Relaxed point defects in SiO2 (P3221)

Each is one defect in a periodic cell, named by the atoms that it adds and removes. Nearby atoms may have rearranged, and its site needn't be the most stable one. Unless it was free, the lattice is the bulk crystal's, which may come from another functional.

One interstitial B atom (BO48Si24, charge +3), loosely relaxed in r2SCAN:
73
Lattice="-4.9231 -8.527 0 -9.8461 0 0 0 0 -10.8369" pbc="T T T"
Si -6.054 -1.996 -10.833
O -4.636 -1.683 -10.16
O -9.553 -1.288 -10.183
O -12.17 -6.277 -10.14
O -7.145 -5.985 -10.089
O -4.911 -7.263 -9.935
O -9.618 -6.782 -9.776
O -7.161 -2.386 -9.715
O -2.171 -2.293 -9.711
Si -11.011 -6.596 -9.01
Si -3.649 -2.21 -9.004
Si -6.237 -6.617 -8.944
Si -8.516 -2.107 -8.943
O -9.297 -3.443 -8.559
O -4.073 -3.685 -8.535
O -11.41 -7.968 -8.289
O -6.751 -7.973 -8.31
O -11.004 -5.345 -8.009
O -5.734 -5.52 -7.93
O -3.627 -1.215 -7.75
O -8.45 -1.053 -7.764
Si -10.107 -4.195 -7.322
Si -4.945 -4.243 -7.286
Si -12.358 -8.497 -7.084
Si -2.747 -0.04 -7.086
O -5.88 -3.077 -6.669
O -11.043 -3.078 -6.648
O -8.63 -7.404 -6.535
O -13.279 -7.299 -6.547
O -9.115 -4.851 -6.224
O -4.019 -4.765 -6.092
O -6.547 -0.637 -5.926
O -1.765 -0.609 -5.946
Si -8.639 -6.199 -5.449
Si -3.55 -6.146 -5.421
Si -5.98 -2.058 -5.396
Si -1.171 -2.02 -5.422
O -7.127 -5.976 -4.917
O -9.499 -1.83 -4.893
O -11.965 -5.865 -4.75
O -4.578 -1.792 -4.617
O -4.608 -6.617 -4.294
O -7.03 -2.661 -4.316
O -9.57 -6.632 -4.178
O -2.076 -2.579 -4.201
Si -6.106 -6.419 -3.759
Si -8.513 -2.403 -3.758
Si -11.047 -6.409 -3.56
Si -3.508 -2.323 -3.523
O -6.539 -7.842 -3.084
O -9.093 -3.752 -3.093
O -11.754 -7.734 -2.918
O -4.053 -3.676 -2.837
O -6.121 -5.339 -2.549
O -8.45 -1.313 -2.531
O -11.003 -5.379 -2.306
O -3.26 -1.244 -2.287
Si -7.414 -8.428 -1.904
Si -7.535 -0.186 -1.901
Si -9.942 -4.27 -1.839
Si -5.132 -4.304 -1.832
O -8.331 -7.394 -1.128
O -5.987 -3.187 -1.069
O -10.755 -3.031 -1.133
O -13.682 -7.882 -0.915
O -4.276 -5.146 -0.702
O -8.99 -4.858 -0.683
O -6.539 -0.648 -0.747
O -1.263 -0.392 -0.668
B -4.888 -8.466 -0.007
Si -3.704 -6.412 -0.004
Si -8.551 -6.243 -0.009
Si -1.143 -1.979 -0.005

One interstitial B atom (BO48Si24, charge +1), loosely relaxed in r2SCAN:
73
Lattice="-4.9231 -8.527 0 -9.8461 0 0 0 0 -10.8369" pbc="T T T"
Si -8.434 -6.306 -10.758
O -11.875 -5.878 -10.214
O -9.844 -1.809 -10.167
O -4.773 -1.671 -10.16
O -6.986 -5.997 -10.137
O -7.279 -2.451 -9.87
O -2.444 -2.749 -9.701
O -9.481 -6.748 -9.617
O -4.45 -6.446 -9.568
Si -10.967 -6.502 -9.029
Si -5.954 -6.482 -8.987
Si -8.609 -2.259 -9.027
Si -3.828 -2.24 -8.99
O -6.406 -7.962 -8.475
O -11.575 -7.886 -8.458
O -9.141 -3.645 -8.443
O -4.445 -3.527 -8.294
O -8.534 -1.104 -7.932
O -3.474 -1.086 -7.94
O -10.91 -5.448 -7.802
O -6.074 -5.472 -7.722
Si -12.489 -8.495 -7.27
Si -7.413 -8.5 -7.312
Si -9.989 -4.282 -7.192
Si -5.209 -4.271 -7.086
O -8.292 -7.28 -6.747
O -13.424 -7.37 -6.601
O -10.903 -3.108 -6.584
O -6.167 -3.202 -6.355
O -9 -4.861 -6.054
O -6.622 -0.632 -6.14
O -1.645 -0.604 -6.092
O -4.133 -4.849 -6.032
Si -8.463 -6.284 -5.493
Si -13.45 -6.249 -5.43
Si -10.984 -1.982 -5.43
Si -6.126 -1.943 -5.338
O -11.963 -6.027 -4.848
O -9.542 -1.727 -4.762
O -4.627 -1.692 -4.775
O -7.079 -6.053 -4.696
O -9.526 -6.951 -4.47
O -2.157 -2.486 -4.282
O -4.583 -6.751 -4.241
O -7.082 -2.291 -4.088
Si -10.942 -6.647 -3.764
Si -3.618 -2.266 -3.652
Si -6.024 -6.519 -3.566
Si -8.579 -2.129 -3.532
O -11.553 -7.985 -3.109
O -4.167 -3.645 -3.036
O -6.5 -7.93 -2.898
O -9.057 -3.528 -2.886
O -10.705 -5.581 -2.58
O -5.968 -5.417 -2.384
O -3.464 -1.216 -2.404
O -8.627 -0.977 -2.382
Si -9.893 -4.424 -1.858
Si -12.505 -8.371 -1.849
Si -5.073 -4.198 -1.814
Si -2.542 -0.057 -1.812
O -13.213 -7.032 -1.294
O -6.021 -3.013 -1.252
O -11.027 -3.491 -1.136
O -8.314 -7.535 -0.978
O -8.936 -4.982 -0.693
O -1.533 -0.895 -0.669
O -6.654 -0.496 -0.692
O -4.105 -4.67 -0.604
Si -6.172 -1.906 -0.092
Si -3.516 -6.058 -0.002
Si -1.417 -2.448 0.001
B -10.046 -0.436 -0.015

One interstitial B atom (BO48Si24, charge -1), loosely relaxed in r2SCAN:
73
Lattice="-4.9231 -8.527 0 -9.8461 0 0 0 0 -10.8369" pbc="T T T"
Si -8.468 -6.327 -10.778
Si -10.802 -2.066 -10.747
Si -5.778 -1.933 -10.567
B -6.233 -0.005 -10.583
O -12.049 -5.931 -10.424
O -6.949 -6.064 -10.302
O -4.225 -2.213 -10.196
O -9.287 -1.869 -10.234
O -4.545 -6.766 -9.706
O -9.341 -6.641 -9.487
O -6.852 -2.614 -9.498
O -1.804 -2.547 -9.455
Si -11.018 -6.818 -9.371
Si -5.998 -6.489 -9.066
Si -8.372 -2.377 -8.978
Si -3.314 -2.422 -8.907
O -8.984 -3.749 -8.408
O -6.511 -7.835 -8.34
O -11.605 -7.855 -8.194
O -11.029 -5.486 -8.189
O -3.876 -3.704 -8.126
O -5.969 -5.299 -7.968
O -3.431 -1.152 -7.915
O -8.436 -1.245 -7.812
Si -10.078 -4.47 -7.434
Si -5.053 -4.24 -7.172
Si -2.493 -0.042 -7.225
Si -7.609 -0.03 -7.128
O -10.976 -3.304 -6.705
O -8.374 -7.539 -6.468
O -5.975 -3.068 -6.541
O -13.575 -7.511 -6.444
O -9.181 -5.081 -6.202
O -1.538 -0.754 -6.136
O -4.315 -4.952 -5.939
O -6.657 -0.605 -5.941
Si -10.954 -2.193 -5.548
Si -8.579 -6.341 -5.422
Si -3.724 -6.318 -5.358
Si -6.051 -1.968 -5.348
O -9.475 -2.023 -4.932
O -12.069 -6.013 -4.846
O -7.168 -6.002 -4.702
O -4.574 -1.727 -4.738
O -2.128 -2.604 -4.35
O -9.613 -6.83 -4.273
O -4.688 -6.72 -4.126
O -7.021 -2.445 -4.138
Si -11.063 -6.477 -3.673
Si -3.53 -2.273 -3.624
Si -8.543 -2.229 -3.636
Si -6.141 -6.375 -3.499
O -11.694 -7.792 -2.992
O -8.985 -3.564 -2.865
O -4.116 -3.594 -2.917
O -6.591 -7.723 -2.747
O -8.738 -0.93 -2.678
O -10.927 -5.312 -2.568
O -6.132 -5.128 -2.469
O -3.334 -1.169 -2.47
Si -12.879 -8.228 -1.981
Si -9.953 -4.287 -1.797
Si -5.168 -4.034 -1.757
Si -2.515 -0.042 -1.675
O -13.781 -6.975 -1.488
O -5.982 -2.765 -1.158
O -10.877 -3.185 -1.073
O -8.505 -7.59 -0.967
O -9.012 -5.033 -0.735
O -1.542 -0.694 -0.551
O -7.3 -0.175 -0.612
O -4.367 -4.687 -0.516
Si -3.708 -6.101 -0.103

One interstitial B atom (BO48Si24, charge -3), loosely relaxed in r2SCAN:
73
Lattice="-4.9231 -8.527 0 -9.8461 0 0 0 0 -10.8369" pbc="T T T"
Si -8.505 -6.332 -10.825
Si -10.891 -2.039 -10.771
Si -6.117 -1.697 -10.808
B -11.756 -8.459 -10.635
O -12.121 -5.752 -10.265
O -4.505 -1.803 -10.319
O -7.061 -6.06 -10.157
O -9.432 -1.922 -10.131
O -9.487 -6.889 -9.714
O -4.6 -6.821 -9.7
O -2.081 -2.476 -9.617
O -6.88 -2.666 -9.544
Si -11.14 -6.863 -9.409
Si -3.601 -2.263 -9.105
Si -6.029 -6.554 -9.026
Si -8.341 -2.334 -8.985
O -4.149 -3.607 -8.405
O -6.547 -7.92 -8.32
O -8.879 -3.665 -8.254
O -10.857 -5.414 -8.224
O -11.447 -7.714 -7.993
O -5.977 -5.425 -7.86
O -3.535 -1.16 -7.905
O -8.39 -1.127 -7.878
Si -9.995 -4.431 -7.366
Si -5.068 -4.239 -7.261
Si -2.561 -0.094 -7.205
Si -12.465 -8.518 -7.109
O -10.866 -3.269 -6.589
O -8.406 -7.55 -6.453
O -5.992 -3.15 -6.5
O -13.523 -7.491 -6.409
O -4.072 -4.861 -6.156
O -9.132 -5.076 -6.123
O -1.631 -0.792 -6.081
O -6.668 -0.674 -5.922
Si -8.578 -6.37 -5.374
Si -3.605 -6.212 -5.422
Si -10.96 -2.177 -5.418
Si -6.086 -2.037 -5.323
O -11.956 -5.926 -4.89
O -7.145 -6.058 -4.697
O -9.561 -1.85 -4.671
O -4.609 -1.783 -4.714
O -2.192 -2.69 -4.311
O -9.601 -6.84 -4.215
O -4.619 -6.488 -4.211
O -7.076 -2.539 -4.158
Si -11.083 -6.501 -3.638
Si -3.582 -2.305 -3.57
Si -6.065 -6.41 -3.532
Si -8.509 -2.212 -3.464
O -11.843 -7.754 -3.075
O -6.403 -7.864 -2.92
O -9.01 -3.631 -2.87
O -4.219 -3.573 -2.824
O -10.935 -5.348 -2.505
O -3.27 -1.15 -2.508
O -6.157 -5.256 -2.418
O -8.455 -1.091 -2.329
Si -9.981 -4.286 -1.768
Si -2.421 -0.004 -1.785
Si -5.269 -4.106 -1.671
Si -12.45 -8.38 -1.608
O -13.624 -7.076 -1.45
O -5.875 -0.538 -1.311
O -8.289 -7.374 -1.208
O -10.91 -3.136 -1.126
O -6.235 -2.987 -1.098
O -9.072 -4.964 -0.631
O -1.525 -0.632 -0.591
O -4.401 -4.761 -0.489
Si -3.689 -6.184 -0.098

One interstitial B atom (BO48Si24, charge -2, atomic moments summing to 0.4 μB), loosely relaxed in r2SCAN:
73
Lattice="-4.9231 -8.527 0 -9.8461 0 0 0 0 -10.8369" pbc="T T T"
Si -8.549 -6.18 -10.817
Si -10.976 -2.006 -10.802
O -5.276 -0.697 -10.794
Si -5.776 -2.195 -10.632
O -7.056 -5.871 -10.263
O -9.492 -1.693 -10.278
O -12.236 -5.705 -10.205
O -4.523 -2.901 -9.896
O -4.696 -6.814 -9.785
O -7.052 -2.425 -9.674
O -9.412 -6.635 -9.566
O -1.928 -2.641 -9.549
Si -11.11 -6.746 -9.445
Si -6.068 -6.369 -9.087
Si -8.516 -2.182 -9.073
Si -3.372 -2.565 -8.848
O -9.049 -3.564 -8.457
O -6.665 -7.633 -8.286
O -11.489 -7.788 -8.184
O -10.969 -5.401 -8.154
O -3.486 -1.1 -8.171
O -5.827 -5.144 -8.063
O -8.511 -1.057 -7.908
O -3.608 -3.653 -7.683
Si -9.988 -4.414 -7.428
Si -2.619 -0.045 -7.319
Si -12.529 -8.437 -7.203
Si -5.002 -4.193 -7.07
O -13.55 -7.349 -6.553
O -5.974 -2.978 -6.624
O -8.584 -7.711 -6.455
O -10.754 -3.315 -6.475
O -8.917 -5.113 -6.39
O -1.599 -0.795 -6.308
O -6.78 -0.57 -5.968
O -4.548 -4.978 -5.748
Si -8.574 -6.404 -5.514
Si -10.942 -2.083 -5.47
Si -6.138 -1.921 -5.404
Si -3.752 -6.31 -5.323
O -7.102 -6.269 -4.854
O -12.116 -5.926 -4.822
O -4.677 -1.644 -4.77
O -9.578 -1.685 -4.688
O -9.622 -6.622 -4.313
O -7.109 -2.522 -4.262
O -2.216 -2.456 -4.346
O -4.64 -6.906 -4.114
Si -11.09 -6.441 -3.672
Si -3.646 -2.194 -3.651
Si -6.13 -6.573 -3.595
Si -8.52 -2.163 -3.538
O -11.63 -7.834 -3.115
O -9.074 -3.57 -2.956
O -4.209 -3.57 -3.03
O -6.582 -7.908 -2.819
O -6.183 -5.26 -2.645
O -11.003 -5.299 -2.524
O -3.545 -1.109 -2.46
O -8.328 -1.095 -2.36
Si -5.225 -4.175 -1.919
Si -10.042 -4.208 -1.834
Si -7.591 -8.511 -1.711
Si -12.39 -8.33 -1.699
O -13.553 -7.206 -1.363
O -8.457 -7.28 -1.169
O -10.97 -3.04 -1.207
O -6.058 -2.979 -1.209
O -4.395 -4.874 -0.763
O -9.136 -4.834 -0.664
O -1.847 -0.653 -0.486
B -11.241 -8.206 -0.117
Si -3.73 -6.186 -0.109

One interstitial B atom (BO48Si24, atomic moments summing to 0.5 μB), loosely relaxed in r2SCAN:
73
Lattice="-4.9231 -8.527 0 -9.8461 0 0 0 0 -10.8369" pbc="T T T"
Si -10.922 -2.073 -10.792
O -5.463 -0.763 -10.778
Si -5.773 -2.358 -10.575
O -12.028 -5.953 -10.25
O -9.419 -1.782 -10.281
O -7.085 -5.905 -10.226
O -4.408 -2.832 -9.917
O -4.621 -6.656 -9.706
O -9.538 -6.631 -9.641
O -7.014 -2.504 -9.587
O -1.861 -2.673 -9.5
Si -11.029 -6.417 -9.056
Si -6.056 -6.337 -9.056
Si -8.493 -2.224 -9.028
Si -3.303 -2.539 -8.793
O -11.591 -7.782 -8.408
O -9.026 -3.586 -8.363
O -6.573 -7.664 -8.308
O -3.437 -1.076 -8.118
O -5.912 -5.091 -8.045
O -10.956 -5.304 -7.892
O -8.501 -1.05 -7.916
O -3.623 -3.678 -7.7
Si -7.548 -8.462 -7.306
Si -12.531 -8.406 -7.254
Si -9.971 -4.224 -7.22
Si -5.038 -4.16 -7.069
O -8.597 -7.437 -6.637
O -13.499 -7.279 -6.613
O -5.954 -2.902 -6.648
O -10.875 -3.083 -6.538
O -9.02 -4.906 -6.101
O -1.728 -0.594 -6.134
O -6.685 -0.477 -6.071
O -4.622 -4.965 -5.751
Si -8.611 -6.329 -5.456
Si -3.773 -6.268 -5.353
Si -1.19 -1.935 -5.423
Si -6.125 -1.845 -5.434
O -12.141 -5.811 -4.876
O -7.156 -6.251 -4.768
O -9.604 -1.645 -4.748
O -4.692 -1.573 -4.74
O -9.695 -6.746 -4.338
O -7.141 -2.445 -4.327
O -2.237 -2.416 -4.287
O -4.642 -6.931 -4.159
Si -11.156 -6.429 -3.747
Si -6.124 -6.631 -3.583
Si -8.587 -2.232 -3.636
Si -3.688 -2.181 -3.626
O -11.868 -7.804 -3.304
O -9.138 -3.641 -3.066
O -4.265 -3.581 -3.08
O -6.573 -7.989 -2.838
O -11.019 -5.393 -2.511
O -6.1 -5.393 -2.534
O -8.484 -1.188 -2.411
O -3.586 -1.153 -2.378
Si -12.522 -8.432 -1.951
Si -10.046 -4.268 -1.881
Si -5.128 -4.271 -1.908
Si -2.616 -0.056 -1.695
O -13.532 -7.421 -1.173
O -10.947 -3.123 -1.182
O -8.437 -7.391 -1.099
O -6.009 -3.14 -1.131
B -10.994 -8.46 -0.754
O -4.115 -4.914 -0.839
O -9.085 -4.887 -0.744
O -1.774 -0.716 -0.482
Si -3.634 -6.239 -0.075
Si -8.544 -6.21 -0.007

One interstitial B atom (BO48Si24, charge +2, atomic moments summing to 0.5 μB), loosely relaxed in r2SCAN:
73
Lattice="-4.9231 -8.527 0 -9.8461 0 0 0 0 -10.8369" pbc="T T T"
Si -6.023 -1.982 -10.793
O -9.701 -1.283 -10.218
O -12.171 -6.243 -10.108
O -7.116 -6.005 -10.08
O -4.635 -1.73 -10.032
O -4.895 -7.282 -9.94
O -9.607 -6.734 -9.76
O -7.253 -2.259 -9.785
O -2.099 -2.453 -9.462
Si -8.656 -2.022 -9.058
Si -6.222 -6.697 -8.96
Si -11.001 -6.559 -8.996
Si -3.628 -2.299 -8.901
O -4.127 -3.774 -8.494
O -9.266 -3.41 -8.545
O -6.8 -8.047 -8.359
O -11.391 -7.938 -8.279
O -10.992 -5.318 -7.984
O -5.74 -5.65 -7.876
O -8.532 -0.956 -7.868
O -3.649 -1.292 -7.641
Si -4.998 -4.337 -7.26
Si -10.076 -4.157 -7.335
Si -12.387 -8.504 -7.133
Si -2.75 -0.075 -7.083
O -5.967 -3.18 -6.688
O -11.004 -3.071 -6.601
O -8.602 -7.407 -6.539
O -13.231 -7.292 -6.506
O -9.078 -4.838 -6.253
O -4.048 -4.784 -6.052
O -6.599 -0.726 -6.008
O -1.729 -0.587 -5.947
Si -8.605 -6.179 -5.477
Si -13.37 -6.146 -5.382
Si -6.021 -2.125 -5.448
Si -10.995 -1.996 -5.397
O -7.092 -5.921 -4.96
O -9.49 -1.786 -4.84
O -11.954 -5.819 -4.703
O -4.6 -1.86 -4.71
O -4.59 -6.616 -4.266
O -7.042 -2.698 -4.329
O -9.548 -6.606 -4.215
O -2.084 -2.544 -4.198
Si -6.101 -6.368 -3.775
Si -8.5 -2.401 -3.726
Si -3.536 -2.274 -3.56
Si -11.006 -6.397 -3.546
O -6.604 -7.767 -3.148
O -9.108 -3.742 -3.084
O -11.718 -7.739 -2.95
O -4.041 -3.608 -2.804
O -6.112 -5.268 -2.585
O -8.352 -1.329 -2.502
O -3.358 -1.092 -2.442
O -10.932 -5.411 -2.267
Si -7.414 -8.373 -1.924
Si -7.448 -0.185 -1.884
Si -5.098 -4.294 -1.813
Si -9.92 -4.248 -1.791
O -8.361 -7.364 -1.135
O -10.731 -3.054 -1.088
O -5.935 -3.224 -0.972
O -13.581 -7.927 -0.885
O -4.238 -5.215 -0.759
O -6.363 -0.644 -0.81
O -1.218 -0.243 -0.799
O -8.916 -4.83 -0.673
Si -1.585 -2.008 -0.106
B -9.844 -0.005 -0.057
Si -13.532 -6.461 -0.001
Si -8.529 -6.225 -0.002

One interstitial C atom (CO48Si24, charge +2), loosely relaxed in r2SCAN:
73
Lattice="-4.9231 -8.527 0 -9.8461 0 0 0 0 -10.8369" pbc="T T T"
Si -6.138 -2.007 -10.832
Si -10.924 -1.949 -10.783
O -7.116 -6.372 -10.492
O -4.682 -1.793 -10.161
O -12.128 -6.011 -10.109
Si -6.198 -7.568 -9.95
O -9.557 -1.6 -10.027
O -4.69 -7.069 -9.915
O -2.19 -2.481 -9.771
O -9.618 -6.72 -9.72
O -7.124 -2.584 -9.677
Si -3.626 -2.289 -9.071
Si -11.062 -6.534 -9.012
Si -8.524 -2.26 -8.942
O -6.641 -8.141 -8.537
O -11.516 -7.948 -8.391
O -4.042 -3.726 -8.396
O -9.147 -3.641 -8.402
O -7.177 -5.468 -8.129
O -10.967 -5.446 -7.824
O -3.562 -1.266 -7.825
C -6.262 -5.006 -7.683
O -8.318 -1.25 -7.706
Si -10.018 -4.305 -7.203
Si -2.608 -0.097 -7.248
Si -7.455 0 -7.155
Si -4.755 -4.004 -7.004
O -13.374 -7.396 -6.569
O -8.422 -7.434 -6.628
O -10.941 -3.173 -6.529
O -5.646 -2.844 -6.428
O -8.996 -4.931 -6.112
O -1.632 -0.651 -6.098
O -4.049 -4.925 -5.962
O -6.463 -0.438 -5.947
Si -8.49 -6.316 -5.446
Si -10.943 -2.011 -5.405
Si -13.379 -6.348 -5.345
Si -5.911 -1.76 -5.224
O -6.984 -6.106 -4.879
O -9.472 -1.741 -4.812
O -11.92 -6.095 -4.744
O -4.506 -1.527 -4.473
O -4.563 -6.813 -4.199
O -9.435 -6.742 -4.218
O -2.082 -2.501 -4.217
O -6.987 -2.419 -4.235
Si -10.897 -6.517 -3.567
Si -6.04 -6.524 -3.627
Si -8.471 -2.211 -3.635
Si -3.482 -2.283 -3.464
O -8.975 -3.61 -3.011
O -11.341 -7.926 -2.915
O -6.591 -7.87 -2.887
O -4.091 -3.674 -2.938
O -6.038 -5.361 -2.512
O -10.891 -5.326 -2.456
O -8.434 -1.084 -2.478
O -3.237 -1.352 -2.148
Si -9.933 -4.175 -1.855
Si -12.39 -8.497 -1.828
Si -7.552 -8.466 -1.763
Si -5.109 -4.244 -1.811
O -8.701 -7.469 -1.258
O -13.304 -7.267 -1.326
O -6.033 -3.066 -1.21
O -10.762 -2.914 -1.205
O -9.044 -4.846 -0.673
O -4.272 -4.89 -0.579
O -6.675 -0.599 -0.563
O -1.599 -0.307 -0.347
Si -8.682 -6.304 -0.115
Si -3.643 -6.281 -0.071

One interstitial C atom (CO48Si24, charge +4), loosely relaxed in r2SCAN:
73
Lattice="-4.9231 -8.527 0 -9.8461 0 0 0 0 -10.8369" pbc="T T T"
Si -8.639 -6.246 -10.715
O -9.636 -2.094 -10.516
O -12.237 -5.54 -10.086
O -4.802 -1.789 -10.075
O -13.979 -7.439 -9.95
Si -8.724 -3.274 -9.955
O -9.926 -6.736 -9.861
O -7.216 -2.787 -9.865
O -2.288 -2.494 -9.73
O -7.46 -5.97 -9.641
Si -11.198 -6.199 -9.079
C -13.361 -8.011 -9.032
Si -3.724 -2.335 -9.014
O -12.111 -7.615 -8.552
O -9.248 -3.871 -8.583
O -6.502 -8.193 -8.486
O -4.129 -3.742 -8.356
Si -6.813 -6.609 -8.329
O -8.802 -0.423 -8.242
O -3.653 -1.218 -7.811
O -5.657 -5.743 -7.726
O -10.978 -5.508 -7.67
Si -2.534 -0.233 -7.281
Si -10.023 -4.249 -7.208
Si -4.891 -4.432 -7.121
O -7.997 -7.084 -7.045
Si -7.629 -0.004 -7.007
O -10.895 -3.068 -6.582
O -5.984 -3.46 -6.464
O -6.536 -0.974 -6.508
O -8.928 -4.794 -6.157
O -13.227 -7.486 -6.094
O -3.833 -4.922 -6.009
O -1.777 -0.638 -5.953
Si -8.336 -6.172 -5.591
Si -6.02 -2.195 -5.477
Si -1.17 -2.022 -5.332
Si -13.275 -6.172 -5.089
O -6.894 -6.026 -4.949
O -4.585 -1.847 -4.847
O -9.535 -1.709 -4.791
O -9.37 -6.92 -4.619
O -11.805 -5.969 -4.486
O -7.087 -2.39 -4.308
O -2.137 -2.531 -4.159
O -4.513 -6.559 -3.983
Si -10.627 -6.643 -3.614
Si -6.075 -6.434 -3.605
Si -3.632 -2.253 -3.584
Si -8.497 -2.073 -3.604
O -11.071 -8.044 -2.951
O -6.637 -7.81 -2.999
O -4.119 -3.645 -2.895
O -8.979 -3.377 -2.777
O -8.387 -0.848 -2.568
O -6.264 -5.236 -2.538
O -3.624 -1.037 -2.5
O -10.264 -5.624 -2.392
Si -7.55 -8.471 -1.852
Si -12.221 -8.427 -1.875
Si -5.233 -4.201 -1.869
Si -9.935 -4.183 -1.809
O -12.905 -7.014 -1.433
O -6.056 -2.936 -1.324
O -11.199 -3.372 -1.23
O -8.319 -7.245 -1.058
O -1.702 -0.698 -0.766
O -4.577 -5.01 -0.582
O -6.755 -0.56 -0.487
O -8.978 -4.596 -0.336
Si -13.375 -6.131 -0.219
Si -1.353 -2.128 -0.152
Si -6.175 -2.004 -0.027

One interstitial C atom (CO48Si24), loosely relaxed in r2SCAN:
73
Lattice="-4.9231 -8.527 0 -9.8461 0 0 0 0 -10.8369" pbc="T T T"
Si -6.088 -2.069 -10.795
O -6.985 -6.189 -10.342
O -11.948 -6.099 -10.289
O -4.611 -1.819 -10.201
O -9.45 -1.709 -10.206
O -4.522 -6.935 -9.733
O -9.483 -6.745 -9.673
O -2.088 -2.392 -9.73
O -7.054 -2.555 -9.588
Si -6.002 -6.676 -9.153
Si -10.966 -6.525 -9.074
Si -3.541 -2.232 -9.067
Si -8.522 -2.232 -8.986
O -6.57 -7.972 -8.376
O -11.467 -7.898 -8.391
O -3.929 -3.65 -8.395
O -9.156 -3.558 -8.342
O -10.986 -5.367 -7.951
C -6.103 -5.29 -7.899
O -3.557 -1.121 -7.896
O -8.426 -1.101 -7.836
O -7.27 -5.149 -7.549
Si -12.428 -8.458 -7.218
Si -7.563 -8.514 -7.214
Si -10.098 -4.237 -7.221
Si -4.864 -4.107 -7.159
O -8.524 -7.382 -6.587
O -13.372 -7.281 -6.634
O -11.062 -3.092 -6.613
O -5.737 -2.879 -6.598
O -9.312 -4.901 -5.974
O -4.007 -4.788 -5.972
O -1.741 -0.602 -6.018
O -6.607 -0.493 -5.992
Si -13.43 -6.238 -5.393
Si -8.601 -6.246 -5.431
Si -1.223 -2.007 -5.416
Si -6.034 -1.871 -5.378
O -7.123 -5.974 -4.827
O -9.593 -1.807 -4.798
O -11.993 -6.103 -4.695
O -4.654 -1.612 -4.594
O -7.105 -2.532 -4.364
O -4.671 -6.754 -4.317
O -9.504 -6.809 -4.209
O -2.209 -2.534 -4.249
Si -6.133 -6.524 -3.673
Si -8.547 -2.314 -3.675
Si -10.956 -6.585 -3.556
Si -3.632 -2.28 -3.538
O -6.671 -7.919 -3.059
O -9.037 -3.704 -3.02
O -4.196 -3.678 -2.966
O -11.426 -7.996 -2.93
O -6.05 -5.45 -2.465
O -8.439 -1.204 -2.503
O -10.903 -5.447 -2.4
O -3.466 -1.259 -2.306
Si -9.946 -4.284 -1.814
Si -5.11 -4.325 -1.797
Si -7.507 -0.08 -1.825
Si -2.578 -0.012 -1.817
O -13.37 -7.424 -1.265
O -8.507 -7.441 -1.196
O -10.83 -3.093 -1.174
O -6.041 -3.199 -1.114
O -4.161 -4.961 -0.65
O -8.984 -4.898 -0.664
O -1.534 -0.538 -0.692
O -6.649 -0.702 -0.605
Si -13.416 -6.345 -0.068
Si -8.502 -6.307 -0.044
Si -10.897 -1.937 -0.042

One interstitial C atom (CO48Si24, charge -2), loosely relaxed in r2SCAN:
73
Lattice="-4.9231 -8.527 0 -9.8461 0 0 0 0 -10.8369" pbc="T T T"
Si -13.469 -6.326 -10.79
Si -10.991 -1.989 -10.822
Si -6.046 -2.018 -10.821
O -7.003 -6.226 -10.326
O -11.99 -6.07 -10.196
O -9.555 -1.668 -10.164
O -4.609 -1.839 -10.123
O -9.521 -6.81 -9.747
O -2.155 -2.571 -9.711
O -7.119 -2.432 -9.696
O -4.61 -6.838 -9.628
Si -10.945 -6.53 -9.054
Si -6.125 -6.647 -8.974
Si -3.593 -2.412 -8.981
Si -8.55 -2.185 -9.001
O -6.744 -8.138 -8.573
O -11.446 -7.911 -8.382
O -4.071 -3.833 -8.411
O -9.109 -3.541 -8.372
O -10.872 -5.377 -7.944
O -3.525 -1.35 -7.77
O -8.432 -1.067 -7.84
C -6.254 -5.57 -7.6
Si -2.642 -0.084 -7.253
Si -12.406 -8.454 -7.199
Si -5.084 -4.335 -7.189
Si -10.009 -4.222 -7.207
O -7.573 -5.376 -7.086
O -11.001 -3.037 -6.688
O -5.845 -2.974 -6.66
O -8.553 -7.561 -6.558
O -13.303 -7.271 -6.596
O -1.625 -0.583 -6.07
O -4.007 -4.733 -5.97
O -6.587 -0.549 -6.008
O -9.421 -4.813 -5.838
Si -8.358 -6.117 -5.719
Si -6.006 -1.951 -5.453
Si -1.15 -1.993 -5.463
Si -13.395 -6.17 -5.402
O -11.929 -6.02 -4.758
O -9.53 -1.809 -4.798
O -7.034 -5.997 -4.739
O -4.595 -1.719 -4.717
O -9.369 -6.744 -4.374
O -4.552 -6.735 -4.251
O -7.033 -2.525 -4.337
O -2.132 -2.519 -4.28
Si -10.786 -6.494 -3.712
Si -8.465 -2.239 -3.665
Si -6.037 -6.531 -3.637
Si -3.579 -2.289 -3.613
O -6.513 -7.932 -2.966
O -11.348 -7.834 -2.952
O -4.108 -3.66 -2.941
O -8.911 -3.574 -2.897
O -8.341 -1.056 -2.568
O -10.785 -5.358 -2.526
O -5.965 -5.442 -2.429
O -3.478 -1.192 -2.437
Si -12.327 -8.478 -1.854
Si -5.039 -4.304 -1.782
Si -9.889 -4.243 -1.809
Si -2.577 -0.002 -1.839
O -8.503 -7.404 -1.265
O -10.83 -3.102 -1.154
O -13.324 -7.418 -1.149
O -5.975 -3.161 -1.129
O -6.499 -0.641 -0.694
O -8.99 -4.897 -0.636
O -4.111 -4.936 -0.624
O -1.685 -0.624 -0.644
Si -8.487 -6.322 -0.054
